Relaxed point defects in Mg2SeS (R-3m)

Each is one defect in a periodic cell, named by the atoms that it adds and removes. Nearby atoms may have rearranged, and its site needn't be the most stable one. Unless it was free, the lattice is the bulk crystal's, which may come from another functional.

One Se vacancy (Mg50S25Se24, charge +2), relaxed in r2SCAN+rVV10:
99
Lattice="-9.41 -5.4329 6.149 0 10.8657 6.149 -9.41 5.4329 -6.149" pbc="T T T"
S -11.252 4.369 -3.139
S -7.567 4.369 -3.137
S -9.41 7.56 -3.138
Mg -15.046 2.179 -1.597
Mg -11.306 2.163 -1.576
Mg -7.514 2.163 -1.576
Mg -3.773 2.178 -1.597
Mg -13.189 5.425 -1.576
Mg -9.41 5.432 -1.6
Mg -5.631 5.425 -1.576
Mg -11.294 8.71 -1.576
Mg -7.527 8.71 -1.576
Mg -9.41 11.942 -1.597
Se -15.153 0 0
Se -11.311 0 0
Se -7.509 0 0
Se -3.667 -0.001 0
Se -1.833 3.176 0
Se -13.179 3.257 -0.004
Se -9.41 3.265 -0.023
Se -5.64 3.256 -0.003
Se -11.287 6.516 -0.023
Se -7.533 6.516 -0.022
Se -3.755 6.503 0
Se -9.41 9.785 -0.004
Se -5.656 9.795 0
Se -7.577 13.123 0
Mg -13.154 1.091 1.602
Mg -9.41 1.13 1.577
Mg -5.666 1.091 1.602
Mg -11.288 4.349 1.6
Mg -7.532 4.348 1.601
Mg -15.042 4.36 1.602
Mg -3.778 4.361 1.603
Mg -13.136 7.584 1.577
Mg -9.41 7.601 1.601
Mg -5.684 7.584 1.577
Mg -11.298 10.846 1.603
Mg -7.522 10.846 1.603
Mg -16.773 1.182 1.75
Mg -2.047 1.182 1.749
Mg -9.41 13.935 1.749
S -9.41 -1.027 3.033
S -15.005 8.663 3.033
S -3.816 8.662 3.033
S -13.173 -1.086 3.075
S -5.647 -1.085 3.075
S -15.004 2.203 3.116
S -11.287 2.182 3.074
S -7.533 2.183 3.074
S -3.815 2.203 3.116
S -16.936 5.433 3.075
S -13.163 5.433 3.074
S -9.41 5.433 3.074
S -5.657 5.433 3.075
S -1.884 5.433 3.074
S -11.287 8.683 3.075
S -7.533 8.683 3.075
S -9.41 11.893 3.116
S -13.173 11.95 3.074
S -5.647 11.951 3.074
Mg -9.41 -3.069 4.4
Mg -16.773 9.684 4.4
Mg -2.047 9.684 4.399
Mg -11.298 0.02 4.546
Mg -7.522 0.019 4.546
Mg -9.41 3.264 4.548
Mg -15.042 6.504 4.546
Mg -11.288 6.517 4.548
Mg -7.532 6.517 4.549
Mg -3.778 6.505 4.547
Mg -13.154 9.775 4.546
Mg -5.666 9.774 4.547
Mg -13.136 3.282 4.572
Mg -5.684 3.281 4.572
Mg -9.41 9.735 4.572
Se -7.576 -2.257 6.149
Se -5.655 1.07 6.149
Se -3.755 4.363 6.149
Se -1.834 7.69 6.149
Se -9.41 1.08 6.153
Se -11.287 4.349 6.171
Se -7.533 4.349 6.171
Se -13.18 7.609 6.152
Se -9.41 7.6 6.172
Se -5.641 7.609 6.153
Mg -9.41 -1.076 7.746
Mg -11.293 2.156 7.724
Mg -7.526 2.156 7.724
Mg -13.189 5.44 7.724
Mg -9.41 5.433 7.749
Mg -5.631 5.44 7.725
Mg -15.047 8.687 7.746
Mg -11.306 8.702 7.725
Mg -7.514 8.702 7.725
Mg -3.774 8.687 7.746
S -9.41 3.306 9.287
S -11.253 6.497 9.287
S -7.567 6.497 9.288

One S vacancy (Mg50S24Se25, charge +2), relaxed in r2SCAN+rVV10:
99
Lattice="-9.41 -5.4329 6.149 0 10.8657 6.149 -9.41 5.4329 -6.149" pbc="T T T"
S -11.283 4.351 -3.038
S -7.539 4.351 -3.038
S -9.411 7.594 -3.038
Mg -15.11 2.142 -1.632
Mg -3.713 2.142 -1.632
Mg -11.29 2.162 -1.597
Mg -7.531 2.163 -1.597
Mg -13.182 5.44 -1.597
Mg -9.411 5.432 -1.576
Mg -5.641 5.44 -1.595
Mg -11.302 8.695 -1.596
Mg -7.519 8.694 -1.595
Mg -9.411 12.012 -1.632
Se -13.253 3.213 -0.057
Se -5.569 3.213 -0.055
Se -9.411 9.87 -0.055
Se -15.077 -0.001 0
Se -11.296 -0.001 -0.001
Se -7.526 -0.001 0
Se -3.745 -0.001 -0.001
Se -0.001 -0.001 0
Se -1.873 3.242 0
Se -3.764 6.517 -0.001
Se -5.648 9.78 0
Se -7.538 13.056 0
Se -9.411 3.307 0.099
Se -11.253 6.496 0.097
Se -7.57 6.495 0.1
Mg -11.513 4.219 1.458
Mg -7.309 4.218 1.46
Mg -9.412 7.86 1.459
Mg -16.946 1.082 1.597
Mg -13.198 1.055 1.591
Mg -9.411 1.072 1.594
Mg -5.622 1.054 1.591
Mg -1.876 1.082 1.597
Mg -15.095 4.341 1.591
Mg -3.726 4.342 1.591
Mg -13.187 7.613 1.593
Mg -5.634 7.613 1.594
Mg -11.309 10.902 1.591
Mg -7.512 10.901 1.591
Mg -9.411 14.132 1.596
S -13.17 -1.077 3.075
S -9.411 -1.094 3.06
S -5.652 -1.078 3.074
S -15.063 2.169 3.088
S -11.267 2.217 3.073
S -7.555 2.217 3.074
S -3.76 2.169 3.088
S -16.927 5.432 3.074
S -13.123 5.432 3.073
S -5.699 5.433 3.075
S -1.894 5.433 3.074
S -11.267 8.647 3.074
S -7.555 8.647 3.075
S -15.062 8.695 3.06
S -3.759 8.696 3.061
S -13.169 11.942 3.074
S -5.652 11.942 3.074
S -9.411 11.958 3.089
Mg -9.411 -3.268 4.552
Mg -11.309 -0.036 4.557
Mg -7.513 -0.038 4.558
Mg -13.187 3.252 4.555
Mg -5.634 3.252 4.555
Mg -15.096 6.522 4.558
Mg -3.726 6.523 4.557
Mg -16.945 9.782 4.552
Mg -13.199 9.811 4.558
Mg -9.411 9.792 4.555
Mg -5.623 9.81 4.557
Mg -1.876 9.783 4.552
Mg -9.41 3.004 4.69
Mg -11.513 6.647 4.689
Mg -7.309 6.646 4.69
Se -11.252 4.369 6.049
Se -9.411 7.558 6.05
Se -7.539 -2.191 6.149
Se -5.648 1.084 6.148
Se -3.763 4.348 6.149
Se -7.569 4.369 6.052
Se -1.873 7.623 6.148
Se -9.41 0.995 6.204
Se -13.252 7.652 6.204
Se -5.569 7.651 6.205
Mg -11.303 2.171 7.744
Mg -7.519 2.17 7.745
Mg -13.181 5.425 7.744
Mg -9.411 5.432 7.725
Mg -5.64 5.425 7.745
Mg -11.29 8.702 7.745
Mg -7.532 8.702 7.745
Mg -9.411 -1.148 7.781
Mg -15.109 8.722 7.781
Mg -3.712 8.723 7.781
S -9.411 3.27 9.187
S -11.283 6.513 9.187
S -7.539 6.513 9.187
